Relaxed structures: P-3m1 BaMg2Sb2(0001) on F-43m GaAs(110)

7 cells of BaMg2Sb2(0001) on 6 of GaAs(110), with [1-100] along [1-10]; the film is strained by +1.4% and −3.4% in the plane and +0.8% along its normal. The learned potential PET-MAD placed the film on the substrate, for up to three pairs of terminations. DFT then relaxed up to 6 Å on each side of the interface, with the rest of the substrate held and the rest of the film rigid, and the same atoms of each slab alone.

The interface (72 As, 21 Ba, 72 Ga, 42 Mg and 42 Sb atoms), relaxed in r2SCAN+rVV10:
249
Lattice="-7.9899 0 0 -3.9949 -16.9491 0 0 0 60.48" pbc="T T F"
As -7.998 -15.72 6.79
As -4.003 -15.72 6.79
As -7.998 -10.071 6.79
As -4.003 -10.071 6.79
As -7.998 -4.421 6.79
As -4.003 -4.421 6.79
Ga -9.995 -14.528 7.46
Ga -6 -14.528 7.46
Ga -9.995 -8.879 7.46
Ga -6 -8.879 7.46
Ga -6 -3.229 7.46
Ga -2.005 -3.229 7.46
Ga -7.991 -16.934 8.944
Ga -3.996 -16.934 8.944
Ga -7.991 -11.285 8.944
Ga -3.996 -11.285 8.944
Ga -7.991 -5.635 8.944
Ga -3.996 -5.635 8.944
As -9.99 -12.703 9.044
As -5.995 -12.703 9.044
As -5.995 -7.053 9.044
As -2 -7.053 9.044
As -5.995 -1.403 9.044
As -2 -1.403 9.044
As -7.991 -15.562 11.01
As -3.996 -15.562 11.01
Ga -9.988 -14.138 11.041
Ga -5.992 -14.138 11.041
As -7.991 -9.912 11.01
As -3.996 -9.912 11.01
Ga -9.988 -8.489 11.041
Ga -5.993 -8.489 11.041
As -7.991 -4.263 11.01
As -3.996 -4.263 11.01
Ga -5.992 -2.839 11.041
Ga -1.998 -2.839 11.041
As -9.987 -12.712 13.023
As -5.992 -12.712 13.023
Ga -7.99 -11.299 13.023
Ga -3.995 -11.299 13.023
As -5.992 -7.062 13.023
As -1.998 -7.062 13.023
Ga -7.99 -5.65 13.023
Ga -3.995 -5.65 13.023
As -5.992 -1.412 13.023
As -1.998 -1.412 13.023
Ga -3.995 0 13.023
Ga 0 0 13.023
As -7.99 -15.537 15.021
As -3.995 -15.537 15.021
Ga -9.987 -14.124 15.021
Ga -5.992 -14.124 15.021
As -7.99 -9.887 15.021
As -3.995 -9.887 15.021
Ga -5.992 -8.475 15.021
Ga -1.998 -8.475 15.021
As -7.99 -4.237 15.021
As -3.995 -4.237 15.021
Ga -5.992 -2.825 15.021
Ga -1.998 -2.825 15.021
As -9.987 -12.712 17.018
As -5.992 -12.712 17.018
Ga -7.99 -11.299 17.018
Ga -3.995 -11.299 17.018
As -5.992 -7.062 17.018
As -1.998 -7.062 17.018
Ga -7.99 -5.65 17.018
Ga -3.995 -5.65 17.018
As -5.992 -1.412 17.018
As -1.998 -1.412 17.018
Ga -3.995 0 17.018
Ga 0 0 17.018
As -7.99 -15.537 19.015
As -3.995 -15.537 19.015
Ga -9.987 -14.124 19.015
Ga -5.992 -14.124 19.015
As -7.99 -9.887 19.015
As -3.995 -9.887 19.015
Ga -5.992 -8.475 19.015
Ga -1.998 -8.475 19.015
As -7.99 -4.237 19.015
As -3.995 -4.237 19.015
Ga -5.992 -2.825 19.015
Ga -1.998 -2.825 19.015
As -9.987 -12.712 21.013
As -5.992 -12.712 21.013
Ga -7.99 -11.299 21.013
Ga -3.995 -11.299 21.013
As -5.992 -7.062 21.013
As -1.998 -7.062 21.013
Ga -7.99 -5.65 21.013
Ga -3.995 -5.65 21.013
As -5.992 -1.412 21.013
As -1.998 -1.412 21.013
Ga -3.995 0 21.013
Ga 0 0 21.013
As -7.99 -15.537 23.01
As -3.995 -15.537 23.01
Ga -9.987 -14.124 23.01
Ga -5.992 -14.124 23.01
As -7.99 -9.887 23.01
As -3.995 -9.887 23.01
Ga -5.992 -8.475 23.01
Ga -1.998 -8.475 23.01
As -7.99 -4.237 23.01
As -3.995 -4.237 23.01
Ga -5.992 -2.825 23.01
Ga -1.998 -2.825 23.01
As -9.986 -12.699 24.982
As -6.003 -12.688 24.99
Ga -3.99 -11.291 25.034
As -5.986 -7.076 25.008
As -1.996 -7.063 24.994
Ga -7.986 -5.675 24.972
Ga -3.986 -5.644 25.038
As -5.975 -1.419 24.992
As -2.016 -1.391 24.987
Ga -7.986 -0.029 24.967
Ga -8.001 -16.906 25.056
Ga -8.002 -11.269 25.063
As -4.007 -15.506 26.919
As -8.001 -4.197 26.945
Ga -10.01 -14.078 26.984
Ga -6.008 -14.108 26.965
Ga -6 -8.547 26.972
Ga -9.972 -8.436 27.006
Ga -5.948 -2.858 26.965
Ga -1.996 -2.76 26.995
As -8.013 -15.499 27.087
As -8.023 -9.918 27.143
As -3.962 -9.872 27.051
As -3.937 -4.237 27.077
Ga -8 -5.979 28.543
Ga -8.053 -0.321 28.521
As -5.952 -7.106 28.916
As -6.01 -1.491 28.949
As -10.119 -12.839 29.037
As -5.97 -12.805 28.986
Ga -4.01 -0.089 29.035
Ga -8.049 -11.59 29.072
Ga -4.051 -11.259 29.081
As -1.988 -7.205 29.144
Ga -3.971 -5.678 29.093
As -2.035 -1.554 29.151
Mg -9.471 -9.152 31.129
Mg -9.631 -14.215 31.233
Mg -5.631 -2.38 31.344
Mg -5.644 -7.505 31.405
Mg -5.583 -12.463 31.495
Mg -1.421 -0.134 31.49
Mg -1.366 -4.812 31.588
Sb -4.149 -9.929 31.667
Sb -4.183 -4.872 31.745
Sb -8.217 -16.723 31.844
Sb -8.245 -11.741 32.026
Sb -4.167 -14.678 32.369
Sb -8.151 -2.46 32.516
Sb -8.14 -7.169 32.574
Ba -2.88 -12.098 34.346
Ba -10.809 -16.947 34.432
Ba -6.913 -14.503 34.374
Ba -6.837 -9.687 34.404
Ba -2.92 -7.274 34.404
Ba -2.92 -2.386 34.38
Ba -6.782 -4.816 34.475
Sb -5.569 -16.937 36.603
Sb -9.564 -14.515 36.603
Sb -5.569 -12.094 36.603
Sb -9.564 -9.673 36.603
Sb -5.569 -7.252 36.603
Sb -1.574 -4.83 36.603
Sb -5.569 -2.409 36.603
Mg -8.265 -16.937 37.493
Mg -4.27 -14.516 37.493
Mg -8.265 -12.095 37.493
Mg -4.27 -9.673 37.493
Mg -8.265 -7.252 37.493
Mg -4.27 -4.831 37.493
Mg -8.265 -2.409 37.493
Mg -5.532 -16.938 39.504
Mg -9.527 -14.516 39.504
Mg -5.532 -12.095 39.504
Mg -9.527 -9.674 39.504
Mg -5.532 -7.252 39.504
Mg -1.537 -4.831 39.504
Mg -5.532 -2.41 39.504
Sb -8.229 -16.937 40.395
Sb -4.234 -14.516 40.395
Sb -8.229 -12.095 40.395
Sb -4.234 -9.674 40.395
Sb -8.229 -7.252 40.395
Sb -4.234 -4.831 40.395
Sb -8.229 -2.41 40.395
Ba -10.894 -16.937 42.607
Ba -6.899 -14.516 42.607
Ba -2.904 -12.095 42.607
Ba -6.899 -9.673 42.607
Ba -2.904 -7.252 42.607
Ba -6.899 -4.831 42.607
Ba -2.904 -2.409 42.607
Sb -5.569 -16.937 44.817
Sb -9.564 -14.515 44.817
Sb -5.569 -12.094 44.817
Sb -9.564 -9.673 44.817
Sb -5.569 -7.252 44.817
Sb -1.574 -4.83 44.817
Sb -5.569 -2.409 44.817
Mg -8.265 -16.937 45.707
Mg -4.27 -14.516 45.707
Mg -8.265 -12.095 45.707
Mg -4.27 -9.673 45.707
Mg -8.265 -7.252 45.707
Mg -4.27 -4.831 45.707
Mg -8.265 -2.409 45.707
Mg -5.532 -16.938 47.718
Mg -9.527 -14.516 47.718
Mg -5.532 -12.095 47.718
Mg -9.527 -9.674 47.718
Mg -5.532 -7.252 47.718
Mg -1.537 -4.831 47.718
Mg -5.532 -2.41 47.718
Sb -8.229 -16.937 48.609
Sb -4.234 -14.516 48.609
Sb -8.229 -12.095 48.609
Sb -4.234 -9.674 48.609
Sb -8.229 -7.252 48.609
Sb -4.234 -4.831 48.609
Sb -8.229 -2.41 48.609
Ba -10.921 -16.937 50.813
Ba -6.926 -14.515 50.813
Ba -2.931 -12.094 50.813
Ba -6.926 -9.673 50.813
Ba -2.931 -7.252 50.813
Ba -6.926 -4.83 50.813
Ba -2.931 -2.409 50.813
Sb -5.604 -16.942 53.135
Sb -9.599 -14.521 53.135
Sb -5.604 -12.1 53.135
Sb -9.599 -9.678 53.135
Sb -5.604 -7.257 53.135
Sb -1.609 -4.836 53.135
Sb -5.604 -2.414 53.135
Mg -8.308 -16.94 53.698
Mg -4.313 -14.519 53.698
Mg -8.308 -12.097 53.698
Mg -4.313 -9.676 53.698
Mg -8.308 -7.255 53.698
Mg -4.313 -4.833 53.698
Mg -8.308 -2.412 53.698

The strained slab of P-3m1 BaMg2Sb2(0001) alone (21 Ba, 42 Mg and 42 Sb atoms), relaxed in r2SCAN+rVV10:
105
Lattice="-7.9899 0 0 -3.9949 -16.9491 0 0 0 35.84" pbc="T T F"
Mg -5.491 -16.926 6.828
Mg -9.485 -14.505 6.827
Mg -5.492 -12.082 6.827
Mg -9.488 -9.662 6.826
Mg -5.492 -7.239 6.829
Mg -1.496 -4.819 6.829
Mg -5.492 -2.398 6.829
Sb -8.192 -16.927 7.401
Sb -4.197 -14.505 7.401
Sb -8.192 -12.084 7.397
Sb -4.197 -9.663 7.4
Sb -8.192 -7.241 7.399
Sb -4.197 -4.819 7.402
Sb -8.193 -2.399 7.398
Ba -10.862 -16.925 9.718
Ba -6.867 -14.504 9.717
Ba -2.872 -12.084 9.716
Ba -6.867 -9.661 9.718
Ba -2.871 -7.241 9.716
Ba -6.866 -4.819 9.721
Ba -2.871 -2.398 9.716
Sb -5.569 -16.926 11.92
Sb -9.563 -14.505 11.92
Sb -5.569 -12.083 11.92
Sb -9.563 -9.662 11.92
Sb -5.569 -7.241 11.92
Sb -1.574 -4.819 11.92
Sb -5.569 -2.398 11.92
Mg -8.265 -16.926 12.81
Mg -4.27 -14.505 12.81
Mg -8.265 -12.084 12.81
Mg -4.27 -9.662 12.81
Mg -8.265 -7.241 12.81
Mg -4.27 -4.82 12.81
Mg -8.265 -2.399 12.81
Mg -5.532 -16.927 14.82
Mg -9.527 -14.505 14.82
Mg -5.532 -12.084 14.82
Mg -9.527 -9.663 14.82
Mg -5.532 -7.242 14.82
Mg -1.537 -4.82 14.82
Mg -5.532 -2.399 14.82
Sb -8.229 -16.927 15.712
Sb -4.234 -14.505 15.712
Sb -8.229 -12.084 15.712
Sb -4.234 -9.663 15.712
Sb -8.229 -7.241 15.712
Sb -4.234 -4.82 15.712
Sb -8.229 -2.399 15.712
Ba -10.893 -16.927 17.924
Ba -6.898 -14.505 17.924
Ba -2.903 -12.084 17.924
Ba -6.898 -9.663 17.924
Ba -2.903 -7.241 17.924
Ba -6.898 -4.82 17.924
Ba -2.904 -2.399 17.924
Sb -5.569 -16.926 20.134
Sb -9.563 -14.505 20.134
Sb -5.569 -12.083 20.134
Sb -9.563 -9.662 20.134
Sb -5.569 -7.241 20.134
Sb -1.574 -4.819 20.134
Sb -5.569 -2.398 20.134
Mg -8.265 -16.926 21.024
Mg -4.27 -14.505 21.024
Mg -8.265 -12.084 21.024
Mg -4.27 -9.662 21.024
Mg -8.265 -7.241 21.024
Mg -4.27 -4.82 21.024
Mg -8.265 -2.399 21.024
Mg -5.532 -16.927 23.034
Mg -9.527 -14.505 23.034
Mg -5.532 -12.084 23.034
Mg -9.527 -9.663 23.034
Mg -5.532 -7.242 23.034
Mg -1.537 -4.82 23.034
Mg -5.532 -2.399 23.034
Sb -8.229 -16.927 23.926
Sb -4.234 -14.505 23.926
Sb -8.229 -12.084 23.926
Sb -4.234 -9.663 23.926
Sb -8.229 -7.241 23.926
Sb -4.234 -4.82 23.926
Sb -8.229 -2.399 23.926
Ba -10.921 -16.926 26.13
Ba -6.926 -14.505 26.13
Ba -2.931 -12.083 26.13
Ba -6.926 -9.662 26.13
Ba -2.931 -7.241 26.13
Ba -6.926 -4.819 26.13
Ba -2.931 -2.398 26.13
Sb -5.604 -16.931 28.452
Sb -9.599 -14.51 28.452
Sb -5.604 -12.089 28.452
Sb -9.599 -9.668 28.452
Sb -5.604 -7.246 28.452
Sb -1.609 -4.825 28.452
Sb -5.604 -2.404 28.452
Mg -8.308 -16.929 29.014
Mg -4.313 -14.508 29.014
Mg -8.308 -12.087 29.014
Mg -4.313 -9.665 29.014
Mg -8.308 -7.244 29.014
Mg -4.313 -4.823 29.014
Mg -8.308 -2.401 29.014
